Relaxed structures: Fm-3m Au(100) on P4/nmm SrTiN2(001)

9 cells of Au(100) on 5 of SrTiN2(001), with [01-1] along [120]; the film is strained by −0.6% and −0.6% in the plane and +0.9% along its normal. The learned potential PET-MAD placed the film on the substrate, for up to three pairs of terminations. DFT then relaxed up to 6 Å on each side of the interface, with the rest of the substrate held and the rest of the film rigid, and the same atoms of each slab alone.

The interface (Au54N60Sr30Ti30), relaxed in r2SCAN+rVV10:
174
Lattice="3.877 7.7541 0 -7.7541 3.877 0 0 0 48" pbc="T T F"
Sr -3.87 1.942 6.953
Sr 0.007 1.942 6.953
Sr -3.87 5.819 6.953
Sr 0.007 5.819 6.953
Sr -3.87 9.696 6.953
N -5.812 3.877 7.11
N -1.935 3.877 7.11
N -5.812 7.754 7.11
N -1.935 7.754 7.11
N 1.942 7.754 7.11
Ti -5.814 3.88 8.925
Ti -1.937 3.88 8.925
Ti 1.94 3.88 8.925
Ti -1.937 7.757 8.925
Ti 1.941 7.757 8.925
N -0.002 0.002 9.585
N -1.942 1.941 9.587
N -3.879 3.879 9.585
N -0.002 3.879 9.585
N -5.819 5.818 9.587
N -1.942 5.818 9.587
N 1.935 5.818 9.587
N -3.879 7.756 9.585
N -0.002 7.756 9.585
N -1.942 9.695 9.587
Ti -3.877 1.94 10.243
Ti 0 1.94 10.243
Ti -3.877 5.817 10.243
Ti 0 5.817 10.243
Ti -3.877 9.694 10.243
N -3.877 1.939 12.071
N 0 1.938 12.071
N -3.877 5.816 12.071
N 0 5.816 12.071
N -3.877 9.693 12.071
Sr -5.816 3.877 12.178
Sr -1.939 3.877 12.178
Sr 1.939 3.877 12.178
Sr -1.939 7.754 12.178
Sr 1.938 7.754 12.178
Sr -3.877 1.939 14.668
Sr 0 1.938 14.668
Sr -3.877 5.816 14.668
Sr 0 5.816 14.668
Sr -3.877 9.693 14.668
N -5.816 3.877 14.774
N -1.939 3.877 14.774
N 1.939 3.877 14.774
N -1.939 7.754 14.774
N 1.938 7.754 14.774
Ti -5.816 3.877 16.602
Ti -1.939 3.877 16.602
Ti 1.939 3.877 16.602
Ti -1.939 7.754 16.602
Ti 1.938 7.754 16.602
N 0 0 17.269
N -1.939 1.938 17.269
N -3.877 3.877 17.269
N 0 3.877 17.269
N -5.816 5.816 17.269
N -1.939 5.816 17.269
N 1.939 5.816 17.269
N -3.877 7.754 17.269
N 0 7.754 17.269
N -1.939 9.693 17.269
Ti -3.877 1.939 17.935
Ti 0 1.938 17.935
Ti -3.877 5.816 17.935
Ti 0 5.816 17.935
Ti -3.877 9.693 17.935
N -3.877 1.939 19.763
N 0 1.938 19.763
N -3.877 5.816 19.763
N 0 5.816 19.763
N -3.877 9.693 19.763
Sr -5.816 3.877 19.87
Sr -1.939 3.877 19.87
Sr 1.939 3.877 19.87
Sr -1.939 7.754 19.87
Sr 1.938 7.754 19.87
Sr -3.877 1.939 22.36
Sr 0 1.938 22.36
Sr -3.877 5.816 22.36
Sr 0 5.816 22.36
Sr -3.877 9.693 22.36
N -5.816 3.877 22.466
N -1.939 3.877 22.466
N 1.939 3.877 22.466
N -1.939 7.754 22.466
N 1.938 7.754 22.466
Ti -5.808 3.895 24.289
Ti -1.934 3.891 24.287
Ti 1.945 3.892 24.29
Ti -1.94 7.774 24.289
Ti 1.944 7.77 24.286
N -1.913 1.958 24.942
N -3.873 3.92 24.943
N 0.012 3.888 24.936
N -1.952 5.837 24.935
N 1.964 5.834 24.939
N 0.002 7.777 24.895
N -1.956 9.72 24.937
N 0.012 0.028 24.96
N -5.801 5.838 24.969
N -3.877 7.779 24.991
Ti -3.87 1.971 25.574
Ti 0.021 1.958 25.623
Ti -0.004 5.845 25.579
Ti -3.86 5.858 25.648
Ti -3.877 9.733 25.638
N -3.863 1.979 27.351
N 0.053 1.955 27.447
N -0.012 5.858 27.362
N -3.82 5.87 27.485
N -3.901 9.766 27.47
Sr -5.773 3.866 27.588
Sr -1.949 3.92 27.616
Sr 1.914 4.001 27.561
Sr 1.861 7.867 27.63
Sr -1.842 7.766 27.663
Au 0.208 1.952 29.581
Au -4.138 10.022 29.619
Au -3.903 5.913 29.682
Au -2.396 2.381 30.363
Au -4.903 3.412 30.447
Au -0.763 4.95 30.389
Au 0.449 7.44 30.386
Au 1.895 3.964 30.561
Au -2.04 8.557 30.576
Au 2.88 8.016 31.517
Au -2.818 4.404 32.242
Au -5.39 5.559 32.15
Au -0.203 2.893 32.277
Au 1.354 5.791 32.474
Au -1.363 6.76 32.506
Au -3.95 8.041 32.475
Au -0.049 9.367 32.535
Au -2.74 10.617 32.469
Au -7.215 4.923 34.34
Au -1.992 2.345 34.403
Au -4.619 3.65 34.412
Au -0.692 4.846 34.404
Au -5.922 7.459 34.4
Au -3.329 6.147 34.467
Au 0.633 7.512 34.505
Au -2.003 8.75 34.505
Au -4.575 10.094 34.498
Au -0.06 2.959 36.516
Au -2.645 4.251 36.516
Au -5.23 5.543 36.516
Au 1.232 5.543 36.516
Au -1.353 6.836 36.516
Au -3.938 8.128 36.516
Au 2.524 8.128 36.516
Au -0.061 9.42 36.516
Au -2.645 10.713 36.516
Au -2.006 2.302 38.606
Au -4.591 3.594 38.606
Au -7.176 4.886 38.606
Au -0.714 4.886 38.606
Au -3.299 6.179 38.606
Au -5.883 7.471 38.606
Au 0.579 7.471 38.606
Au -2.006 8.763 38.606
Au -4.591 10.056 38.606
Au -0.066 2.948 40.669
Au -2.651 4.24 40.669
Au -5.236 5.533 40.669
Au 1.226 5.533 40.669
Au -1.359 6.825 40.669
Au -3.943 8.117 40.669
Au 2.519 8.117 40.669
Au -0.066 9.41 40.669
Au -2.651 10.702 40.669

The strained slab of Fm-3m Au(100) alone (Au54), relaxed in r2SCAN+rVV10:
54
Lattice="3.877 7.7541 0 -7.7541 3.877 0 0 0 24" pbc="T T F"
Au 0.572 1.203 6.908
Au -2.013 2.495 6.908
Au -4.598 3.787 6.908
Au 1.864 3.787 6.908
Au -0.721 5.08 6.908
Au -3.305 6.372 6.908
Au 3.156 6.372 6.908
Au 0.572 7.664 6.908
Au -2.013 8.957 6.908
Au -0.075 3.142 8.921
Au -2.659 4.434 8.921
Au -5.244 5.726 8.921
Au 1.218 5.726 8.921
Au -1.367 7.018 8.921
Au -3.952 8.311 8.921
Au 2.51 8.311 8.921
Au -0.075 9.603 8.921
Au -2.659 10.896 8.921
Au 0.572 1.204 10.973
Au -2.013 2.496 10.973
Au -4.598 3.788 10.973
Au 1.864 3.788 10.973
Au -0.721 5.081 10.973
Au -3.305 6.373 10.973
Au 3.156 6.373 10.973
Au 0.572 7.665 10.973
Au -2.013 8.958 10.973
Au -0.074 3.142 13.04
Au -2.659 4.434 13.04
Au -5.244 5.726 13.04
Au 1.218 5.726 13.04
Au -1.367 7.019 13.04
Au -3.951 8.311 13.04
Au 2.51 8.311 13.04
Au -0.074 9.604 13.04
Au -2.659 10.896 13.04
Au 0.565 1.192 15.129
Au -2.02 2.485 15.129
Au -4.605 3.777 15.129
Au 1.857 3.777 15.129
Au -0.728 5.069 15.129
Au -3.313 6.362 15.129
Au 3.149 6.362 15.129
Au 0.565 7.654 15.129
Au -2.02 8.947 15.129
Au -0.08 3.131 17.193
Au -2.665 4.424 17.193
Au -5.25 5.716 17.193
Au 1.212 5.716 17.193
Au -1.373 7.008 17.193
Au -3.957 8.301 17.193
Au 2.505 8.301 17.193
Au -0.08 9.593 17.193
Au -2.665 10.885 17.193
